Relaxed point defects in MgHgSn2As4 (I-4)

Each is one defect in a periodic cell, named by the atoms that it adds and removes. Nearby atoms may have rearranged, and its site needn't be the most stable one. Unless it was free, the lattice is the bulk crystal's, which may come from another functional.

Cd in place of one As atom (As23CdHg6Mg6Sn12, charge -3), loosely relaxed in r2SCAN+rVV10:
48
Lattice="3.0477 -9.1431 -5.9605 3.0477 9.1431 -5.9605 9.1431 -3.0477 5.9605" pbc="T T T"
Hg 6.08 -2.609 -8.994
Hg 6.108 3.009 -8.771
As 7.602 -4.3 -7.618
As 10.566 -1.415 -7.414
As 4.482 4.592 -7.406
As 4.422 -1.456 -7.335
As 7.604 1.393 -7.349
Sn 6.379 -6.079 -6.161
Mg 3.135 -3.287 -5.98
Mg 9.203 -3.091 -5.983
Mg 3.138 -9.083 -5.905
Sn 6.018 0.005 -5.872
Sn 12.114 0.005 -5.868
Mg 9.126 2.91 -5.881
As 4.47 1.639 -4.57
As 7.626 4.613 -4.581
As 4.698 -4.826 -4.547
As 10.865 -4.428 -4.5
As 7.576 -1.636 -4.537
As 13.738 -1.502 -4.453
As 4.791 7.825 -4.487
As 10.51 1.365 -4.24
Hg 9.209 -6.038 -3.185
Sn 6.376 -8.756 -3.102
Sn 6.086 -3.2 -3.062
Hg 2.951 0.071 -3.103
Sn 6.006 3.19 -3.094
Sn 12.12 3.028 -2.993
Sn 12.172 -2.907 -2.897
Hg 9.005 6.062 -2.803
Hg 8.345 -0.101 -2.449
As 4.531 -1.619 -1.665
As 10.61 -7.669 -1.5
As 7.6 -4.719 -1.501
As 10.527 -1.484 -1.489
As 1.551 1.584 -1.464
As 10.792 4.636 -1.42
Cd 7.134 1.895 -1.055
Mg 6.393 -0.604 -0.235
Sn 9.242 -3.22 -0.023
Sn 3.03 -3.01 -0.048
Mg 12.034 0.032 -0.022
Sn 9.281 3.055 0.047
As 5.199 1.504 0.837
As 10.748 -4.789 1.435
As 7.758 -1.761 1.585
As 10.779 1.599 1.62
Sn 9.166 0.015 2.962

Cd in place of one As atom (As23CdHg6Mg6Sn12, charge -1), relaxed in r2SCAN+rVV10:
48
Lattice="3.0477 -9.1431 -5.9605 3.0477 9.1431 -5.9605 9.1431 -3.0477 5.9605" pbc="T T T"
Hg 6.236 -3.086 -8.853
As 7.811 -4.677 -7.476
As 4.5 4.578 -7.473
As 4.572 -1.534 -7.44
As 10.639 -1.483 -7.435
As 7.624 1.558 -7.436
Sn 6.213 -6.089 -5.989
Mg 9.162 -3.061 -5.991
Sn 6.005 0.085 -6.004
Mg 3.049 -9.06 -5.935
Mg 3.07 -3.057 -5.949
Sn 12.132 0.062 -5.946
As 7.484 -1.603 -4.629
As 4.536 1.696 -4.617
As 7.531 4.685 -4.59
As 7.695 -7.654 -4.492
As 4.649 -4.56 -4.53
As 10.731 -4.486 -4.519
As 13.663 -1.486 -4.492
As 4.549 7.705 -4.472
As 10.571 1.583 -4.447
Hg 9.289 -0.42 -3.211
Hg 3.029 0.156 -3.124
Sn 6.301 2.928 -3.078
Sn 6.104 -9.094 -2.979
Hg 3.06 -6.043 -3.024
Hg 9.205 -6.004 -3.014
Sn 12.219 -3.052 -2.969
Sn 12.146 3.094 -2.955
Sn 6.055 -3.017 -2.945
Hg 9.096 5.901 -2.84
As 7.59 -4.547 -1.478
As 4.498 -1.451 -1.547
Cd 7.528 1.023 -1.456
As 10.671 -7.6 -1.447
As 10.73 -1.556 -1.389
As 1.544 1.564 -1.433
As 10.728 4.534 -1.321
Sn 2.949 -2.957 -0.087
Mg 6.029 -6.014 0.016
Sn 9.122 -3.059 0.041
Mg 12.085 0.151 0.021
Sn 9.052 2.929 -0.027
Mg 6.001 -0.399 0.255
As 10.662 -4.616 1.464
As 10.667 1.603 1.59
As 7.692 -1.654 1.699
Sn 9.187 0.036 3.029

Cd in place of one As atom (As23CdHg6Mg6Sn12, charge +1), relaxed in r2SCAN+rVV10:
48
Lattice="3.0477 -9.1431 -5.9605 3.0477 9.1431 -5.9605 9.1431 -3.0477 5.9605" pbc="T T T"
Hg 6.316 -2.961 -8.731
As 4.55 4.607 -7.459
As 7.778 -4.699 -7.4
As 4.536 -1.512 -7.439
As 10.656 -1.478 -7.446
As 7.627 1.554 -7.437
Sn 6.117 -6.1 -5.96
Mg 9.206 -3.061 -6
Mg 3.052 -3.049 -5.952
Sn 6.032 0.053 -6.02
Mg 15.216 -3.048 -5.924
Mg 9.094 3.093 -5.944
As 4.397 1.537 -4.672
As 7.505 -1.605 -4.612
As 4.603 -4.545 -4.518
As 10.764 -4.507 -4.521
As 13.702 -1.491 -4.506
As 10.643 1.594 -4.482
As 7.545 4.561 -4.483
As 4.603 7.679 -4.476
As 7.655 -7.559 -4.438
Hg 9.309 -0.341 -3.292
Sn 5.974 2.908 -3.16
Sn 6.109 -9.089 -2.97
Hg 3.055 -6.056 -3.013
Hg 9.255 -5.978 -2.979
Sn 6.087 -3.068 -2.966
Sn 12.224 -3.005 -2.99
Hg 2.972 0.05 -3.026
Hg 9.142 6.067 -2.962
Sn 12.169 3.091 -2.945
Cd 7.795 1.534 -1.616
As 10.693 -7.607 -1.464
As 7.596 -4.573 -1.47
As 4.551 -1.514 -1.54
As 10.682 -1.52 -1.434
As 1.502 1.51 -1.411
As 10.665 4.554 -1.405
Sn 9.13 -9.102 -0.008
Sn 9.132 -3.068 0
Sn 3.025 -3.025 -0.01
Mg 12.103 0.151 -0.038
Sn 9.289 2.943 0.193
Mg 5.847 -0.276 0.269
As 10.637 -4.615 1.455
As 7.707 -1.501 1.513
As 10.847 1.549 1.719
Sn 9.206 0.027 3.043

Cd in place of one As atom (As23CdHg6Mg6Sn12, charge +3), relaxed in r2SCAN+rVV10:
48
Lattice="3.0477 -9.1431 -5.9605 3.0477 9.1431 -5.9605 9.1431 -3.0477 5.9605" pbc="T T T"
Hg 6.291 -2.905 -8.816
As 10.637 -1.461 -7.522
As 4.451 4.533 -7.456
As 7.699 -4.664 -7.395
As 4.535 -1.522 -7.409
As 7.55 1.589 -7.434
Sn 6.048 -6.104 -5.965
Mg 9.164 -3.004 -6.022
Sn 6.073 0.027 -5.981
Mg 9.109 3.05 -5.966
Sn 6.011 6.004 -5.999
Mg 3.032 -3.015 -5.906
Mg 3.016 3.084 -5.877
As 13.717 -1.537 -4.56
As 7.604 -7.563 -4.464
As 4.57 -4.542 -4.507
As 10.653 -4.507 -4.513
As 7.556 -1.566 -4.516
As 4.645 1.597 -4.472
As 10.681 1.574 -4.531
As 7.603 4.53 -4.478
As 4.625 7.679 -4.533
Hg 9.373 -0.241 -3.229
Hg 3.013 0.158 -3.063
Hg 9.207 -6.058 -2.964
Hg 2.987 -6.048 -3.045
Sn 6.084 -3.084 -2.976
Sn 12.252 -3.038 -3.033
Sn 6.033 -9.022 -2.949
Sn 6.204 2.945 -2.877
As 4.456 -1.592 -1.586
As 10.594 4.652 -1.63
As 7.582 -4.59 -1.485
As 1.456 1.539 -1.489
As 10.676 -7.571 -1.429
As 10.746 -1.548 -1.424
Cd 7.666 0.887 -0.99
Sn 9.147 -3.095 -0.069
Sn 9.137 -9.147 -0.043
Mg 12.16 6.06 -0.044
Sn 9.281 3.188 0.072
Mg 5.345 -0.677 0.611
As 7.795 -1.236 1.217
As 10.639 -4.546 1.492
As 10.752 1.63 1.561
Hg 6.084 -2.843 2.735
Sn 9.127 -6.067 2.969
Sn 9.175 0.139 3.022

Cd in place of one As atom (As23CdHg6Mg6Sn12, charge -2, atomic moments summing to 0.5 μB), relaxed in r2SCAN+rVV10:
48
Lattice="3.0477 -9.1431 -5.9605 3.0477 9.1431 -5.9605 9.1431 -3.0477 5.9605" pbc="T T T"
Hg 6.061 -2.725 -8.93
Hg 6.102 3.041 -8.899
As 7.643 -4.353 -7.581
As 4.491 4.557 -7.45
As 4.463 -1.385 -7.37
As 10.627 -1.442 -7.419
As 7.695 1.509 -7.445
Sn 6.301 -6.063 -6.149
Mg 3.142 -9.087 -5.96
Mg 3.133 -3.173 -6.011
Mg 9.22 -3.082 -5.965
Sn 6.134 0.029 -5.958
Sn 12.135 0.069 -5.898
Mg 9.209 2.95 -5.871
As 8.037 -7.627 -4.908
As 4.67 -4.726 -4.582
As 4.56 1.639 -4.646
As 7.631 4.591 -4.573
As 10.871 -4.443 -4.494
As 7.63 -1.583 -4.521
As 13.737 -1.496 -4.528
As 4.709 7.732 -4.522
As 10.536 1.36 -4.251
Hg 3.04 0.093 -3.173
Sn 6.298 -8.964 -3.112
Hg 9.216 -5.992 -3.119
Sn 6.091 -3.152 -3.075
Sn 6.046 3.139 -3.082
Sn 12.142 3.022 -3.022
Sn 12.178 -2.866 -2.937
Hg 9.054 5.998 -2.8
Hg 8.14 -0.262 -2.239
As 4.502 -1.617 -1.656
As 10.649 -7.63 -1.508
As 7.604 -4.64 -1.491
As 10.522 -1.437 -1.528
As 1.58 1.556 -1.512
As 10.791 4.572 -1.406
Cd 7.082 1.881 -0.948
Sn 3.024 -3.065 -0.074
Mg 6.216 -0.585 -0.067
Sn 9.247 -3.152 -0.024
Mg 12.059 0.018 -0.045
Sn 9.286 3.015 0.085
As 10.734 -4.735 1.426
As 7.743 -1.748 1.613
As 10.795 1.544 1.619
Sn 9.164 0.007 2.971

Cd in place of one As atom (As63CdHg16Mg16Sn32, atomic moments summing to 0.5 μB), relaxed in r2SCAN+rVV10:
128
Lattice="0 -12.1908 -11.9211 -12.1908 0 -11.9211 12.1908 0 -11.9211" pbc="T T T"
Hg 0.001 -9.121 -32.738
As 1.547 -10.669 -31.264
Sn -0.094 -12.149 -29.864
Mg 3.01 -9.119 -29.762
As -1.664 -10.597 -28.483
As 4.529 -10.656 -28.279
As 1.427 -7.66 -28.312
Hg -3.121 -12.11 -26.897
Sn -0.098 -9.275 -26.883
Hg -9.136 -12.174 -26.771
Hg 9.162 -12.178 -26.756
Sn 6.067 -9.135 -26.785
Hg -3.009 -6.082 -26.81
Hg 2.996 -6.202 -26.747
Cd 1.731 -10.714 -25.468
As -1.487 -7.65 -25.368
As -4.613 -10.634 -25.307
As 7.602 -10.634 -25.29
As 1.493 -4.554 -25.306
As 4.583 -7.665 -25.225
Mg -6.105 -12.182 -23.85
Sn -3.039 -9.106 -23.876
Mg 0.03 -6.163 -23.877
Mg 6.115 -12.143 -23.79
Mg -6.076 -6.093 -23.849
Mg 6.082 -6.073 -23.822
Sn -3.017 -3.076 -23.835
Sn 3.039 -3.041 -23.836
Sn 3.154 -9.263 -23.664
As -7.621 -10.667 -22.377
As 10.665 -10.671 -22.363
As -1.464 -10.599 -22.397
As -4.566 -7.606 -22.372
As 1.615 -7.581 -22.371
As 7.636 -7.559 -22.358
As -1.492 -4.638 -22.393
As 4.585 -4.54 -22.354
As 1.516 -1.497 -22.374
As 4.76 -10.64 -22.166
Sn -9.156 -12.167 -20.889
Sn -3.006 -12.134 -20.91
Sn -3.04 -6.102 -20.883
Sn 3.059 -6.044 -20.859
Hg 0.006 -3.074 -20.854
Sn 3.128 -12.162 -20.837
Hg -6.105 -9.123 -20.817
Hg 0.072 -9.042 -20.804
Hg -6.076 -3.043 -20.802
Hg 6.236 -9.03 -20.646
As -4.527 -10.661 -19.365
As 1.571 -10.677 -19.353
As 10.641 -7.53 -19.391
As 7.666 -4.546 -19.351
As -1.572 -1.535 -19.399
As 4.548 -1.458 -19.353
As 7.684 -10.751 -19.308
As -7.671 -7.606 -19.334
As -1.56 -7.597 -19.33
As 4.549 -7.536 -19.308
As -4.537 -4.611 -19.34
As 1.549 -4.57 -19.323
Mg 9.075 -9.039 -17.989
Sn 0.023 -12.172 -17.87
Sn -6.092 -12.149 -17.87
Mg -3.044 -9.149 -17.869
Mg 3.061 -9.133 -17.891
Sn -6.114 -6.101 -17.869
Sn -0.006 -6.086 -17.865
Sn 6.103 -6.03 -17.853
Mg -3.048 -3.054 -17.891
Mg 3.08 -3.031 -17.907
Sn -6.109 -0.021 -17.864
Mg -9.142 -3.078 -17.848
As 1.391 -1.602 -16.535
As -1.51 -10.646 -16.399
As 4.578 -10.641 -16.412
As -4.612 -7.672 -16.414
As 1.531 -7.629 -16.413
As 7.614 -7.598 -16.412
As -7.659 -4.62 -16.369
As -1.564 -4.585 -16.397
As 4.591 -4.495 -16.377
As 10.674 -4.517 -16.433
As -4.605 -1.583 -16.418
As 7.633 -1.503 -16.41
Hg 3.132 -0.368 -15.06
Sn 0.003 -9.125 -14.913
Sn 6.101 -9.125 -14.925
Hg -3.105 -6.14 -14.866
Hg 3.065 -6.086 -14.881
Sn -6.132 -3.077 -14.92
Sn -0.041 -3.071 -14.919
Sn 6.17 -3.042 -14.889
As -1.557 -1.496 -13.489
As 1.493 -10.634 -13.384
As -1.495 -7.621 -13.384
As 4.608 -7.625 -13.391
As -4.614 -4.551 -13.388
As 7.635 -4.576 -13.384
As 1.507 -4.533 -13.403
As -7.591 -1.545 -13.387
As 10.711 -1.549 -13.377
As 4.681 -1.553 -13.345
Sn -3.062 -3.005 -11.953
Mg -0.004 -12.175 -11.922
Sn -3.044 -9.12 -11.9
Sn 3.049 -9.126 -11.92
Mg 0.01 -6.072 -11.936
Sn 3.087 -3.061 -11.928
Mg -0.14 -0.184 -11.806
As 1.523 -7.587 -10.458
As -1.496 -4.511 -10.495
As -4.545 -1.46 -10.46
As 1.624 -1.465 -10.461
As 7.629 -1.537 -10.472
As 4.596 -4.593 -10.441
Sn 3.051 -6.09 -8.96
Sn -3.024 -6.013 -8.995
Sn 9.135 -0.016 -8.987
Hg -6.073 -2.991 -8.894
Hg 0.026 -2.991 -8.913
As 1.565 -4.561 -7.449
As -1.534 -1.459 -7.446
As 4.538 -1.546 -7.392
Sn 0.009 -6.064 -5.966
Mg -3.035 -2.997 -5.977
As 1.537 -1.531 -4.484
Sn 0.012 -3.042 -2.996

Cd in place of one As atom (As63CdHg16Mg16Sn32, charge +2, atomic moments summing to 0.6 μB), relaxed in r2SCAN+rVV10:
128
Lattice="0 -12.1908 -11.9211 -12.1908 0 -11.9211 12.1908 0 -11.9211" pbc="T T T"
As 1.553 -10.676 -31.279
Sn -0.067 -12.154 -29.875
Sn 6.09 -12.177 -29.79
Mg 2.994 -9.107 -29.809
As -1.699 -10.682 -28.476
As 4.555 -10.593 -28.315
As 1.45 -7.646 -28.332
Sn -0.161 -9.221 -26.992
Hg -9.135 -12.169 -26.759
Hg -3.161 -12.166 -26.823
Hg -3.004 -6.057 -26.802
Hg 2.982 -6.124 -26.765
Cd 1.727 -10.639 -25.485
As -1.472 -7.678 -25.355
As -4.618 -10.626 -25.296
As 7.612 -10.644 -25.297
As 4.583 -7.639 -25.276
As 1.487 -4.546 -25.29
Sn -3.039 -9.127 -23.854
Mg 0.059 -6.17 -23.871
Mg 6.174 -12.173 -23.795
Mg -6.083 -6.103 -23.831
Sn -2.995 -3.081 -23.836
Sn 3.28 -9.201 -23.633
As -7.623 -10.679 -22.381
As 10.679 -10.673 -22.362
As -4.56 -7.614 -22.363
As 1.624 -7.632 -22.367
As 7.658 -7.555 -22.379
As -1.48 -4.655 -22.396
As 4.584 -4.561 -22.362
As 1.534 -1.502 -22.378
As -1.491 -10.597 -22.337
As 4.784 -10.701 -22.168
Sn -9.141 -12.183 -20.886
Sn -3.035 -12.155 -20.878
Sn -3.038 -6.102 -20.88
Sn 3.083 -6.06 -20.851
Hg 0.024 -3.08 -20.881
Sn -3.025 -0.026 -20.9
Sn 3.112 -12.176 -20.81
Hg -12.183 -9.117 -20.831
Hg -6.117 -9.137 -20.837
Hg 0.076 -9.059 -20.767
Hg -6.074 -3.05 -20.791
Hg 6.107 -3.019 -20.813
Hg 6.258 -8.989 -20.677
As 10.647 -7.553 -19.384
As -1.542 -1.558 -19.39
As -4.555 -10.668 -19.347
As 1.571 -10.68 -19.331
As 7.678 -10.749 -19.331
As -7.659 -7.608 -19.345
As -1.554 -7.591 -19.328
As 4.551 -7.557 -19.301
As -4.531 -4.611 -19.333
As 1.556 -4.575 -19.337
As 7.659 -4.556 -19.342
As 4.537 -1.484 -19.341
Mg 9.075 -9.029 -17.971
Mg -3.038 -9.154 -17.878
Mg 3.066 -9.139 -17.869
Sn -6.104 -6.11 -17.874
Sn 0.008 -6.085 -17.868
Mg -3.04 -3.057 -17.888
Mg 3.05 -3.022 -17.884
Sn -6.099 -0.022 -17.852
Sn 6.109 -6.043 -17.848
Mg -9.144 -3.072 -17.845
As 4.582 -10.651 -16.401
As -1.5 -10.639 -16.41
As -4.579 -7.654 -16.415
As 1.535 -7.623 -16.413
As 7.621 -7.598 -16.396
As -7.644 -4.614 -16.383
As -1.527 -4.563 -16.399
As 4.584 -4.501 -16.39
As 10.679 -4.519 -16.422
As -4.599 -1.595 -16.412
As 1.414 -1.527 -16.434
As 7.638 -1.501 -16.4
Hg 3.321 -0.362 -15.149
Sn -6.08 -9.123 -14.869
Sn 0.013 -9.125 -14.914
Sn 6.097 -9.125 -14.926
Hg -3.059 -6.123 -14.867
Hg 3.09 -6.107 -14.891
Sn -6.125 -3.083 -14.91
Sn -0.017 -3.078 -14.885
Sn 6.166 -3.052 -14.903
Hg -3.005 -12.172 -14.849
As -1.542 -1.515 -13.459
As 1.497 -10.63 -13.381
As -1.487 -7.624 -13.385
As 4.617 -7.624 -13.383
As -4.595 -4.564 -13.396
As 1.524 -4.562 -13.397
As 7.62 -4.574 -13.366
As -7.581 -1.546 -13.387
As 10.712 -1.539 -13.374
As 4.684 -1.567 -13.312
Mg 0.012 -12.178 -11.924
Sn -3.027 -9.132 -11.909
Sn 3.054 -9.127 -11.922
Mg -6.091 -6.068 -11.909
Mg 0.008 -6.091 -11.927
Sn 3.073 -3.083 -11.912
Sn -9.136 -3.039 -11.919
Sn -3.069 -3.021 -11.933
Mg -6.1 0 -11.924
Mg -0.225 -0.216 -11.705
As 1.536 -7.585 -10.454
As -1.506 -4.535 -10.488
As 1.623 -1.455 -10.471
As 4.597 -4.586 -10.425
As 7.654 -1.559 -10.448
As -4.56 -1.481 -10.441
Sn 3.05 -6.087 -8.951
Sn -3.023 -6.025 -8.969
Hg 0.008 -2.996 -8.932
As 1.556 -4.55 -7.453
As -1.535 -1.476 -7.44
As 4.55 -1.546 -7.383
Sn -0.007 -6.053 -5.983
Mg -3.036 -3.009 -5.972
Sn 0.022 0.001 -5.943
As 1.541 -1.533 -4.47
Sn 0.011 -3.035 -2.988
